Relaxed structures from a DFT study of interstitial Pd in SiC (P63mc)

They can include metastable forms and reference structures, such as a clean host or a free molecule. Learned potentials proposed many of the starting structures, and made any amorphous part.

A periodic cell (C48PdSi48, charge +2), relaxed in r2SCAN:
97
Lattice="0 0 10.0772 9.2335 5.3309 0 0 10.6619 0" pbc="T T T"
Si 3.088 5.33 0.004
Si 6.171 5.337 0
Si 1.545 7.978 0.002
Si 4.626 7.988 0.015
Si 7.685 8.008 0.003
Si 6.162 10.667 0.005
Si 9.232 10.671 0.015
Si 7.709 13.332 0
C 4.705 13.375 1.792
C 1.553 2.686 1.865
C 0.002 5.337 1.898
C 3.091 5.329 1.894
C 6.177 5.345 1.886
C 1.553 7.971 1.878
C 4.625 7.991 1.898
C 7.682 8.017 1.878
C 0.009 10.664 1.894
C 3.104 10.659 1.864
C 6.162 10.669 1.895
C 7.719 13.334 1.886
Si 3.183 12.496 2.325
Si 1.543 4.456 2.504
Si 4.643 4.458 2.495
Si 0.009 7.109 2.517
Si 3.089 7.101 2.52
Si 6.163 7.112 2.516
Si 9.205 7.132 2.469
Si 1.549 9.733 2.469
Si 4.631 9.767 2.504
Si 7.697 9.783 2.52
Si 6.184 12.449 2.494
Si 7.7 15.104 2.507
C 3.447 12.643 4.171
Pd 1.843 1.065 4.323
C 1.523 4.524 4.412
C 4.631 4.483 4.403
C 3.08 7.104 4.42
C 6.157 7.099 4.412
C 9.109 7.137 4.401
C 1.51 9.648 4.401
C 4.683 9.717 4.411
C 7.696 9.774 4.42
C 6.2 12.424 4.403
C 9.225 12.441 4.413
C 7.662 15.083 4.407
Si 6.159 5.348 5.048
Si 7.712 13.318 5.049
Si 3.092 5.341 5.052
Si 9.113 5.261 5.115
Si 1.526 7.918 5.075
Si 4.633 7.939 5.053
Si 7.622 8.022 5.077
Si 6.175 10.664 5.052
Si 9.193 10.704 5.052
Si 4.767 13.411 5.088
Si 1.255 2.946 5.228
Si 3.182 10.278 5.226
C 3.082 5.332 6.929
C 6.161 5.335 6.925
C 1.54 7.98 6.947
C 4.618 7.985 6.936
C 7.683 8.002 6.948
C 6.161 10.661 6.929
C 9.226 10.665 6.936
C 4.63 13.332 6.939
C 7.703 13.327 6.926
C 1.512 2.699 7.008
C 3.096 10.618 7.008
C 9.221 15.984 6.954
Si 3.094 3.572 7.572
Si 1.539 6.204 7.578
Si 4.624 6.211 7.573
Si 7.683 6.227 7.584
Si 3.083 8.831 7.621
Si 0.004 8.868 7.584
Si 6.144 8.888 7.578
Si 9.192 8.913 7.622
Si 1.533 11.544 7.569
Si 4.643 11.55 7.572
Si 7.693 11.557 7.573
Si 6.182 14.228 7.565
C 3.095 3.559 9.448
C 4.632 11.558 9.448
C 6.195 14.235 9.432
C 1.545 6.207 9.46
C 4.628 6.217 9.46
C 7.705 6.231 9.463
C 0.017 8.883 9.463
C 3.086 8.863 9.48
C 6.15 8.892 9.46
C 9.222 8.899 9.481
C 1.548 11.553 9.453
C 7.699 11.556 9.46
Si 4.662 13.351 10.021
Si 1.541 2.68 10.055
Si 0.007 10.663 10.076
Si 3.094 10.653 10.055

A periodic cell (C48PdSi48, charge +2, atomic moments summing to 1.5 μB), relaxed in r2SCAN:
97
Lattice="0 0 10.0772 9.2335 5.3309 0 0 10.6619 0" pbc="T T T"
C 4.723 2.727 1.838
C 1.537 7.874 1.839
C 7.587 8.056 1.839
C 1.537 2.708 1.861
C 3.089 5.314 1.889
C 6.163 5.348 1.888
C 9.194 5.309 1.863
C 4.595 7.994 1.888
C 3.115 10.639 1.861
C 9.221 10.644 1.888
C 6.147 10.679 1.889
C 7.714 13.325 1.889
Si 9.037 7.217 2.427
Si 1.536 9.549 2.429
Si 3.271 12.55 2.425
Si 7.67 4.428 2.534
Si 1.538 4.466 2.534
Si 4.638 4.474 2.523
Si 3.091 7.071 2.522
Si 6.113 7.112 2.522
Si 4.637 9.76 2.534
Si 7.669 9.803 2.521
Si 6.194 12.441 2.523
Si 9.216 12.4 2.522
Pd 1.539 0.891 3.293
C 4.62 4.447 4.412
C 7.674 4.431 4.421
C 1.538 4.462 4.421
C 3.077 7.101 4.412
C 6.145 7.11 4.411
C 4.633 9.762 4.421
C 7.688 9.777 4.412
C 6.162 12.439 4.412
C 9.23 12.429 4.412
C 3.13 1.807 4.466
C 9.178 7.138 4.462
C 1.538 9.71 4.46
Si 3.087 5.332 5.048
Si 6.148 5.339 5.048
Si 4.611 7.986 5.048
Si 6.161 10.668 5.048
Si 9.222 10.661 5.048
Si 7.698 13.317 5.048
Si 1.539 2.744 5.115
Si 4.664 2.693 5.065
Si 9.164 5.29 5.112
Si 1.536 7.94 5.064
Si 7.645 8.022 5.063
Si 3.146 10.622 5.114
C 4.627 2.671 6.94
C 3.083 5.328 6.928
C 6.155 5.335 6.927
C 1.539 7.982 6.938
C 4.612 7.992 6.927
C 7.683 8.002 6.937
C 6.156 10.667 6.928
C 9.228 10.659 6.927
C 7.699 13.324 6.927
C 1.538 2.672 6.962
C 9.226 5.326 6.959
C 3.083 10.657 6.962
Si 1.538 0.887 7.564
Si 3.09 3.561 7.567
Si 6.173 3.563 7.557
Si 1.539 6.199 7.556
Si 4.618 6.219 7.563
Si 7.682 6.226 7.565
Si 0 8.869 7.565
Si 3.079 8.869 7.566
Si 6.139 8.894 7.556
Si 9.221 8.892 7.566
Si 4.63 11.556 7.567
Si 7.695 11.55 7.563
C 6.18 3.567 9.442
C 1.54 6.194 9.441
C 6.134 8.898 9.441
C 1.539 0.888 9.453
C 3.09 3.553 9.456
C 4.617 6.22 9.457
C 7.69 6.229 9.454
C 0.007 8.875 9.454
C 3.072 8.875 9.455
C 9.222 8.884 9.455
C 7.696 11.549 9.457
C 4.623 11.56 9.456
Si 1.538 2.667 10.041
Si 4.649 2.683 10.033
Si 9.231 5.329 10.041
Si 1.538 7.96 10.033
Si 7.662 8.014 10.033
Si 3.079 10.66 10.041
Si 3.082 5.326 10.075
Si 6.157 5.337 10.074
Si 4.61 7.995 10.074
Si 6.154 10.667 10.075
Si 9.229 10.656 10.074
Si 7.701 13.324 10.074

A periodic cell (C48PdSi48, charge +4), relaxed in r2SCAN:
97
Lattice="0 0 10.0772 9.2335 5.3309 0 0 10.6619 0" pbc="T T T"
C 4.739 2.745 1.833
C 1.538 7.861 1.839
C 7.569 8.078 1.841
C 1.529 2.689 1.89
C 3.088 5.313 1.892
C 9.228 5.337 1.896
C 6.178 5.363 1.893
C 4.588 8.008 1.892
C 9.223 10.643 1.891
C 3.087 10.658 1.892
C 6.14 10.692 1.891
C 7.725 13.345 1.893
Si 3.313 1.918 2.432
Si 9.003 7.261 2.428
Si 1.544 9.51 2.43
Si 4.648 4.491 2.526
Si 3.098 7.069 2.526
Si 6.106 7.124 2.528
Si 7.664 9.823 2.526
Si 9.214 12.4 2.529
Si 6.206 12.453 2.525
Si 7.669 4.437 2.566
Si 1.54 4.486 2.563
Si 4.648 9.766 2.563
Pd 1.535 0.897 3.207
C -0.001 1.791 4.431
C 3.077 1.784 4.427
C 7.672 4.439 4.437
C 1.54 4.476 4.436
C 4.614 4.453 4.411
C 3.081 7.12 4.415
C 6.152 7.115 4.417
C 1.542 9.777 4.428
C 4.639 9.771 4.435
C 7.698 9.784 4.416
C 6.155 12.445 4.411
C 9.231 12.447 4.417
Si 4.671 2.707 5.063
Si 1.538 2.765 5.128
Si 3.087 5.346 5.065
Si 6.145 5.347 5.065
Si 9.156 5.294 5.129
Si 1.536 7.941 5.064
Si 4.615 7.996 5.065
Si 7.638 8.035 5.062
Si 3.156 10.624 5.126
Si 6.165 10.677 5.063
Si 9.224 10.674 5.065
Si 7.695 13.324 5.065
C 4.613 2.672 6.93
C 3.085 5.342 6.937
C 6.154 5.345 6.937
C 1.541 8.01 6.932
C 4.616 8.002 6.938
C 7.7 8.003 6.931
C 6.161 10.676 6.936
C 9.23 10.671 6.938
C 7.699 13.333 6.936
C 1.54 2.681 6.964
C 9.229 5.337 6.963
C 3.085 10.668 6.963
Si 1.541 0.897 7.56
Si 3.087 3.572 7.571
Si 6.173 3.572 7.556
Si 1.541 6.211 7.557
Si 4.619 6.23 7.576
Si 7.684 6.23 7.573
Si 3.084 8.885 7.573
Si 6.142 8.904 7.557
Si 9.228 8.902 7.573
Si 4.63 11.562 7.57
Si 7.697 11.56 7.575
Si 9.23 14.214 7.573
C 1.543 0.899 9.448
C 6.18 3.576 9.44
C 1.542 6.207 9.441
C 6.139 8.907 9.441
C 3.089 3.563 9.465
C 4.62 6.229 9.467
C 7.697 6.24 9.467
C 0.012 8.891 9.467
C 3.075 8.889 9.467
C 9.228 8.893 9.467
C 4.623 11.569 9.465
C 7.698 11.562 9.467
Si 0.012 0.016 10.032
Si 1.543 2.668 10.031
Si 4.654 2.696 10.025
Si 1.541 7.967 10.028
Si 7.662 8.026 10.029
Si 3.075 10.677 10.032
Si 3.084 5.338 10.076
Si 6.16 5.345 10.075
Si 4.614 8.005 10.076
Si 6.158 10.677 10.075
Si 9.232 10.669 10.076
Si 7.702 13.337 10.075

A periodic cell (C48PdSi48), relaxed in r2SCAN:
97
Lattice="0 0 10.0772 9.2335 5.3309 0 0 10.6619 0" pbc="T T T"
Si 3.083 5.35 0.007
Si 6.138 5.327 0.007
Si 4.629 7.985 0.006
Si 6.171 10.656 0.006
Si 9.228 10.679 0.007
Si 7.681 13.313 0.007
Pd 1.509 0.901 1.279
C 4.648 2.683 1.884
C 6.124 5.325 1.892
C 3.084 5.36 1.892
C 1.537 7.961 1.883
C 4.634 7.979 1.89
C 7.662 8.014 1.884
C 3.231 10.576 1.947
C 6.177 10.653 1.891
C 9.224 10.69 1.891
C 7.672 13.303 1.892
C 1.557 2.862 1.953
C 9.067 15.882 1.957
Si 7.611 4.395 2.546
Si 1.536 4.532 2.545
Si 4.599 4.456 2.521
Si 3.093 7.114 2.521
Si 6.147 7.09 2.521
Si 4.682 9.733 2.54
Si 7.704 9.786 2.521
Si 6.157 12.418 2.521
Si 9.211 12.444 2.521
Si 3.169 1.834 2.592
Si 9.131 7.16 2.599
Si 1.531 9.664 2.592
C 3.084 1.782 4.445
C 4.603 4.442 4.417
C 7.657 4.422 4.428
C 1.536 4.481 4.428
C 3.081 7.118 4.416
C 6.158 7.098 4.417
C 9.221 7.113 4.449
C 1.536 9.763 4.445
C 4.645 9.755 4.424
C 7.702 9.773 4.417
C 6.147 12.428 4.416
C 9.225 12.449 4.417
Si 1.537 2.694 5.023
Si 3.076 5.345 5.046
Si 6.142 5.324 5.048
Si 9.207 5.316 5.022
Si 4.626 7.991 5.046
Si 3.099 10.649 5.022
Si 6.164 10.655 5.046
Si 9.231 10.676 5.047
Si 7.681 13.32 5.047
Si 4.623 2.67 5.052
Si 1.537 7.987 5.052
Si 7.683 8.001 5.054
C 1.538 2.685 6.897
C 4.622 2.669 6.928
C 3.079 5.339 6.928
C 6.146 5.329 6.929
C 9.215 5.321 6.897
C 1.538 7.989 6.928
C 4.621 7.99 6.928
C 7.687 8 6.929
C 3.093 10.652 6.896
C 6.162 10.659 6.928
C 9.229 10.67 6.929
C 7.688 13.32 6.929
Si 1.539 0.889 7.466
Si 3.085 3.561 7.54
Si 7.685 6.221 7.541
Si 3.08 8.877 7.541
Si 9.228 8.892 7.542
Si 4.625 11.552 7.54
Si 9.23 14.206 7.54
Si 6.158 3.555 7.563
Si 1.539 6.217 7.563
Si 4.616 6.22 7.565
Si 6.153 8.886 7.563
Si 7.694 11.55 7.565
C 1.552 11.541 9.259
C 3.105 3.584 9.432
C 7.662 6.225 9.434
C 3.09 8.851 9.434
C 9.213 8.912 9.435
C 4.652 11.557 9.434
C 9.222 14.178 9.432
C 6.157 3.554 9.456
C 1.54 6.219 9.455
C 4.619 6.221 9.454
C 6.157 8.884 9.456
C 7.694 11.549 9.454
Si 1.544 2.775 10.002
Si 3.162 10.612 9.995
Si 9.143 15.934 9.996
Si 4.618 2.665 10.074
Si 1.539 7.995 10.074
Si 7.696 7.996 10.075

A periodic cell (C48PdSi48, charge +1, atomic moments summing to 0.6 μB), relaxed in r2SCAN:
97
Lattice="0 0 10.0772 9.2335 5.3309 0 0 10.6619 0" pbc="T T T"
Si 4.606 2.662 0
Si 3.078 5.339 0.001
Si 6.163 10.655 0.001
Si 9.216 10.671 0.001
Si 7.679 13.315 0.003
Pd 1.866 11.616 1.493
C 3.178 10.168 1.772
C 4.665 2.726 1.898
C 1.437 2.889 1.906
C 3.086 5.347 1.89
C 6.159 5.337 1.883
C 1.511 7.91 1.872
C 4.644 7.932 1.879
C 7.658 8.013 1.882
C 6.161 10.668 1.89
C 9.201 10.687 1.887
C 7.676 13.318 1.889
C 9.144 15.94 1.883
Si 4.638 4.502 2.529
Si 3.088 7.101 2.517
Si 6.162 7.085 2.519
Si 4.709 9.686 2.537
Si 7.69 9.786 2.521
Si 6.157 12.435 2.536
Si 9.192 12.429 2.52
Si 7.652 15.079 2.528
Si 1.516 4.565 2.551
Si 9.137 7.163 2.582
Si 1.506 9.608 2.581
Si 3.135 2.175 2.701
C 7.68 4.44 4.413
C 1.531 4.482 4.431
C 4.617 4.46 4.422
C 3.077 7.119 4.41
C 6.159 7.108 4.409
C 9.225 7.118 4.438
C 1.537 9.762 4.429
C 4.633 9.772 4.414
C 7.694 9.778 4.414
C 6.151 12.442 4.426
C 9.221 12.447 4.411
C 3.095 1.831 4.484
Si 6.159 5.339 5.047
Si 9.219 5.325 5.031
Si 3.078 5.35 5.049
Si 1.532 7.983 5.046
Si 4.623 7.994 5.034
Si 3.09 10.664 5.014
Si 6.16 10.664 5.046
Si 9.221 10.679 5.049
Si 7.69 13.332 5.046
Si 1.519 2.705 5.06
Si 4.649 2.697 5.085
Si 7.68 8.007 5.05
C 1.53 2.68 6.929
C 4.624 2.675 6.948
C 3.077 5.336 6.927
C 6.152 5.329 6.928
C 9.221 5.324 6.908
C 1.528 7.982 6.916
C 4.62 7.988 6.911
C 7.682 7.999 6.925
C 3.082 10.659 6.903
C 6.156 10.662 6.925
C 9.222 10.667 6.927
C 7.687 13.326 6.928
Si 1.529 0.885 7.503
Si 7.686 6.222 7.545
Si 3.074 8.859 7.511
Si 9.212 8.894 7.545
Si 4.625 11.553 7.542
Si 9.229 14.207 7.543
Si 3.081 3.564 7.551
Si 6.162 3.558 7.571
Si 1.532 6.21 7.556
Si 4.617 6.217 7.556
Si 6.146 8.886 7.554
Si 7.689 11.553 7.562
C 3.086 3.568 9.443
C 1.53 6.2 9.447
C 4.617 6.203 9.446
C 7.669 6.222 9.437
C 3.078 8.805 9.389
C 6.145 8.883 9.449
C 9.196 8.903 9.431
C 1.506 11.529 9.357
C 4.636 11.547 9.438
C 9.222 14.188 9.437
C 7.687 11.55 9.452
C 6.15 14.21 9.46
Si 3.158 10.558 9.945
Si 1.518 2.759 9.996
Si 9.168 15.952 10.021
Si 6.144 5.322 10.075
Si 1.525 7.968 10.059
Si 4.625 7.965 10.068
Si 7.678 7.994 10.07

A periodic cell (C48PdSi48, charge +3, atomic moments summing to 0.7 μB), relaxed in r2SCAN:
97
Lattice="0 0 10.0772 9.2335 5.3309 0 0 10.6619 0" pbc="T T T"
Si 3.079 5.335 0.002
Si 6.152 10.674 0.002
C 4.737 2.744 1.84
C 9.175 5.307 1.849
C 1.535 7.873 1.841
C 7.577 8.068 1.842
C 1.532 2.684 1.895
C 3.082 5.315 1.895
C 6.162 5.362 1.891
C 4.587 8.007 1.892
C 9.221 10.643 1.892
C 3.085 10.662 1.895
C 6.137 10.687 1.894
C 7.716 13.33 1.891
Si 9.007 7.208 2.416
Si 1.504 9.541 2.419
Si 3.312 1.919 2.459
Si 7.658 4.431 2.541
Si 4.641 4.491 2.53
Si 3.091 7.077 2.524
Si 6.106 7.122 2.526
Si 7.666 9.813 2.524
Si 6.202 12.449 2.53
Si 9.214 12.402 2.526
Si 1.536 4.475 2.558
Si 4.636 9.767 2.558
Pd 1.551 0.906 3.239
C 7.678 4.442 4.426
C 1.544 4.474 4.434
C 4.625 4.462 4.417
C 0.005 7.118 4.416
C 3.084 7.121 4.415
C 6.158 7.121 4.415
C 9.226 7.121 4.437
C 1.539 9.774 4.435
C 4.639 9.775 4.434
C 7.7 9.787 4.415
C 6.169 12.449 4.417
C 3.143 1.823 4.466
Si 4.681 2.712 5.079
Si 1.56 2.756 5.123
Si 3.092 5.346 5.06
Si 9.161 5.298 5.125
Si 6.152 5.351 5.056
Si 1.544 7.956 5.059
Si 4.619 8 5.059
Si 7.655 8.034 5.057
Si 3.16 10.648 5.122
Si 6.168 10.68 5.059
Si 9.23 10.675 5.059
Si 7.701 13.327 5.056
C 4.632 2.683 6.949
C 3.086 5.341 6.936
C 6.158 5.347 6.932
C 1.544 8.008 6.93
C 4.617 8.003 6.935
C 7.7 8.009 6.93
C 6.16 10.678 6.935
C 9.232 10.672 6.935
C 7.702 13.334 6.932
C 1.545 2.682 6.965
C 9.229 5.337 6.965
C 3.087 10.672 6.965
Si 1.541 0.898 7.564
Si 3.094 3.571 7.575
Si 6.179 3.576 7.563
Si 1.543 6.213 7.556
Si 4.62 6.23 7.571
Si 7.683 6.235 7.568
Si 0 8.88 7.569
Si 3.084 8.886 7.57
Si 6.145 8.905 7.556
Si 9.231 8.902 7.571
Si 4.632 11.569 7.575
Si 7.697 11.561 7.571
C 6.182 3.577 9.446
C 1.539 6.206 9.441
C 6.137 8.905 9.441
C 1.532 0.893 9.453
C 3.087 3.559 9.469
C 4.614 6.228 9.464
C 7.687 6.24 9.455
C 0.006 8.881 9.455
C 3.072 8.889 9.466
C 9.227 8.89 9.466
C 4.618 11.569 9.469
C 7.693 11.556 9.464
Si 1.54 2.662 10.044
Si 4.653 2.695 10.035
Si 9.222 5.333 10.03
Si 1.537 7.968 10.031
Si 7.661 8.022 10.031
Si 3.068 10.677 10.044
Si 6.154 5.347 10.076
Si 4.61 8.004 10.076
Si 9.23 10.665 10.076
Si 7.7 13.331 10.076

A periodic cell (C48PdSi48, charge +2), relaxed in r2SCAN:
97
Lattice="0 0 10.0772 9.2335 5.3309 0 0 10.6619 0" pbc="T T T"
Si 4.629 2.673 -0.001
Si 0 5.341 0.008
Si 3.083 5.337 0.002
Si 4.625 7.992 0.008
Si 6.163 10.663 0.002
C 8.813 15.726 1.557
Pd 1.183 0.693 1.694
C 4.653 2.688 1.891
C 1.595 2.782 1.89
C 0.005 5.339 1.901
C 3.091 5.334 1.889
C 6.108 5.357 1.887
C 1.557 7.931 1.89
C 4.623 7.999 1.901
C 7.647 8.049 1.891
C 3.203 10.655 1.887
C 6.16 10.671 1.889
C 7.686 13.269 1.887
Si 4.601 4.453 2.536
Si 3.119 7.074 2.536
Si 6.147 7.114 2.546
Si 7.684 9.829 2.535
Si 6.153 12.419 2.535
Si 9.23 12.429 2.545
Si 3.184 1.841 2.6
Si 1.559 4.519 2.552
Si 4.689 9.755 2.551
Si 7.535 15.009 2.56
Si 9.163 7.482 2.707
Si 1.815 9.532 2.703
C 4.617 4.444 4.421
C 7.687 4.439 4.413
C 1.548 4.463 4.43
C 0.007 7.113 4.429
C 3.094 7.105 4.424
C 6.163 7.113 4.431
C 4.637 9.773 4.429
C 7.699 9.79 4.424
C 6.156 12.441 4.421
C 3.089 1.785 4.453
C 9.219 7.159 4.493
C 1.573 9.739 4.49
Si 6.149 5.336 5.049
Si 9.23 5.33 5.019
Si 7.694 13.32 5.049
Si 1.558 2.698 5.08
Si 4.636 2.678 5.067
Si 0.004 5.341 5.06
Si 3.091 5.335 5.061
Si 1.555 7.954 5.087
Si 4.627 7.997 5.06
Si 7.665 8.033 5.09
Si 3.114 10.664 5.077
Si 6.165 10.673 5.062
C 1.547 2.678 6.944
C 4.627 2.672 6.94
C 0.004 5.335 6.939
C 3.083 5.333 6.939
C 6.147 5.33 6.921
C 9.228 5.328 6.908
C 1.555 7.977 6.942
C 4.622 7.998 6.939
C 7.684 8.02 6.944
C 3.092 10.663 6.942
C 6.159 10.666 6.939
C 7.689 13.32 6.92
Si 1.546 0.892 7.521
Si 7.668 6.239 7.514
Si 0.004 8.852 7.511
Si 3.096 3.562 7.563
Si 6.165 3.559 7.562
Si 1.546 6.209 7.576
Si 4.617 6.223 7.565
Si 3.087 8.878 7.56
Si 6.149 8.896 7.577
Si 9.231 8.896 7.561
Si 7.698 11.549 7.565
Si 4.633 11.562 7.562
C 7.637 6.254 9.39
C 0.002 8.814 9.386
C 1.537 11.547 9.404
C 3.1 3.565 9.451
C 6.168 3.561 9.459
C 1.544 6.213 9.467
C 4.609 6.224 9.457
C 3.087 8.873 9.454
C 6.152 8.892 9.467
C 9.228 8.899 9.454
C 7.695 11.541 9.457
C 4.638 11.565 9.451
Si 9.121 15.926 9.83
Si 1.546 2.725 10.019
Si 3.132 10.64 10.02
Si 6.137 5.337 10.068
Si 1.549 7.988 10.064
Si 7.692 8.01 10.065
Si 7.69 13.307 10.068

A periodic cell (C48PdSi48, charge +2), relaxed in r2SCAN:
97
Lattice="0 0 10.0772 9.2335 5.3309 0 0 10.6619 0" pbc="T T T"
Pd 1.881 11.599 1.5
C 3.177 10.155 1.764
C 4.656 2.722 1.895
C 1.433 2.862 1.893
C 3.088 5.344 1.888
C 6.155 5.343 1.878
C 1.512 7.905 1.867
C 4.627 7.942 1.87
C 7.654 8.012 1.88
C 6.165 10.671 1.887
C 9.211 10.67 1.882
C 7.675 13.313 1.887
C 9.15 15.939 1.869
Si 7.652 4.417 2.533
Si 4.64 4.506 2.534
Si 3.085 7.098 2.522
Si 6.161 7.092 2.526
Si 4.721 9.696 2.549
Si 7.691 9.784 2.526
Si 6.157 12.436 2.543
Si 9.192 12.426 2.527
Si 1.528 4.565 2.56
Si 9.131 7.167 2.591
Si 1.501 9.599 2.6
Si 3.139 2.189 2.711
C 7.68 4.44 4.412
C 1.531 4.48 4.432
C 4.616 4.459 4.421
C 3.076 7.117 4.411
C 6.157 7.109 4.409
C 9.223 7.117 4.44
C 1.535 9.762 4.436
C 4.63 9.774 4.419
C 7.693 9.778 4.414
C 6.15 12.442 4.427
C 9.22 12.446 4.411
C 3.093 1.835 4.48
Si 6.157 5.339 5.049
Si 9.215 5.325 5.036
Si 4.62 7.993 5.037
Si 3.087 10.665 5.019
Si 7.688 13.331 5.049
Si 1.513 2.705 5.067
Si 4.652 2.699 5.089
Si 3.079 5.349 5.053
Si 1.531 7.978 5.051
Si 7.677 8.008 5.053
Si 6.164 10.667 5.051
Si 9.219 10.678 5.052
C 1.529 2.681 6.933
C 4.624 2.677 6.949
C 3.076 5.336 6.928
C 6.151 5.331 6.927
C 9.219 5.323 6.91
C 1.526 7.983 6.918
C 4.619 7.99 6.913
C 7.681 7.999 6.925
C 3.08 10.662 6.907
C 6.156 10.662 6.927
C 9.223 10.668 6.928
C 7.685 13.326 6.928
Si 1.522 0.887 7.501
Si 3.082 3.566 7.548
Si 7.683 6.223 7.542
Si 3.072 8.86 7.505
Si 9.208 8.896 7.542
Si 4.629 11.556 7.539
Si 9.225 14.205 7.542
Si 6.162 3.56 7.569
Si 1.533 6.211 7.555
Si 4.616 6.218 7.552
Si 6.147 8.887 7.554
Si 7.689 11.553 7.56
C 3.087 3.57 9.442
C 1.533 6.201 9.447
C 4.618 6.204 9.443
C 7.671 6.222 9.435
C 3.078 8.804 9.39
C 9.196 8.902 9.428
C 1.503 11.526 9.368
C 4.643 11.552 9.437
C 9.221 14.186 9.435
C 6.147 8.884 9.45
C 7.689 11.548 9.452
C 6.151 14.211 9.46
Si 3.172 10.566 9.925
Si 1.52 2.77 9.987
Si 9.164 15.945 10.012
Si 4.608 2.667 10.071
Si 3.08 5.343 10.074
Si 6.146 5.323 10.069
Si 1.523 7.967 10.053
Si 4.629 7.966 10.058
Si 7.679 7.992 10.066
Si 6.168 10.655 10.075
Si 9.22 10.673 10.07
Si 7.679 13.313 10.076

A periodic cell (C48PdSi48, charge +1, atomic moments summing to 0.6 μB), relaxed in r2SCAN:
97
Lattice="0 0 10.0772 9.2335 5.3309 0 0 10.6619 0" pbc="T T T"
Si 7.696 7.987 0.001
C 4.601 2.696 1.836
C 7.754 13.37 1.818
C 0.013 0.017 1.871
C 1.513 2.686 1.855
C 3.064 5.335 1.875
C 6.16 5.327 1.881
C 1.546 8 1.877
C 4.615 7.958 1.858
C 7.688 7.995 1.884
C 3.071 10.66 1.871
C 6.167 10.672 1.873
C 9.229 10.669 1.881
Si 6.213 12.539 2.397
Si 3.036 1.807 2.465
Si 1.529 4.449 2.507
Si 4.606 4.46 2.49
Si 7.715 4.465 2.5
Si 0.007 7.115 2.497
Si 3.07 7.1 2.507
Si 6.156 7.097 2.509
Si 9.23 7.117 2.505
Si 4.607 9.712 2.462
Si 1.534 9.774 2.497
Si 7.695 9.772 2.498
Pd 4.881 11.561 4.21
C 6.278 12.925 4.258
C 0.006 1.778 4.399
C 2.959 1.838 4.383
C 1.524 4.452 4.404
C 4.595 4.54 4.392
C 7.731 4.514 4.398
C 0.001 7.107 4.398
C 3.051 7.089 4.403
C 6.16 7.094 4.407
C 4.548 9.564 4.403
C 7.758 9.71 4.4
C 1.499 9.752 4.395
Si 0.009 0.029 5.033
Si 1.489 2.694 5.043
Si 0.007 5.341 5.035
Si 3.035 5.348 5.033
Si 6.176 5.343 5.029
Si 7.712 7.938 5.035
Si 1.536 7.983 5.029
Si 4.547 2.882 5.131
Si 4.598 7.882 5.067
Si 2.96 10.59 5.098
Si 7.788 13.428 5.055
Si 6.246 10.254 5.201
C 0.005 0.002 6.916
C 1.527 2.668 6.923
C 0.001 5.328 6.915
C 3.068 5.324 6.917
C 6.159 5.323 6.915
C 1.542 7.991 6.912
C 4.616 7.963 6.943
C 7.693 7.98 6.923
C 3.065 10.648 6.943
C 7.708 13.331 6.926
C 4.611 2.686 6.96
C 6.176 10.612 6.987
Si 4.615 11.543 7.543
Si 1.529 0.896 7.564
Si 3.053 3.562 7.571
Si 1.537 6.218 7.554
Si 4.614 6.19 7.563
Si 7.699 6.207 7.558
Si 6.157 8.828 7.606
Si 0.019 8.891 7.552
Si 3.079 8.861 7.565
Si 9.224 8.885 7.557
Si 7.717 11.552 7.556
Si 6.172 14.223 7.561
C 1.54 0.898 9.445
C 3.062 3.56 9.442
C 1.536 6.222 9.444
C 4.617 6.198 9.446
C 7.697 6.215 9.447
C 0.024 8.898 9.429
C 3.085 8.878 9.448
C 9.22 8.89 9.442
C 4.619 11.551 9.434
C 7.703 11.558 9.439
C 6.166 14.217 9.44
C 6.154 8.867 9.473
Si 4.608 2.677 10.041
Si 7.722 13.344 10.034
Si 0.007 0.005 10.066
Si 1.524 2.675 10.059
Si 3.069 5.329 10.069
Si 6.16 5.324 10.071
Si 1.544 7.997 10.068
Si 4.613 7.97 10.063
Si 3.076 10.661 10.059
Si 6.162 10.663 10.057
Si 9.231 10.664 10.069
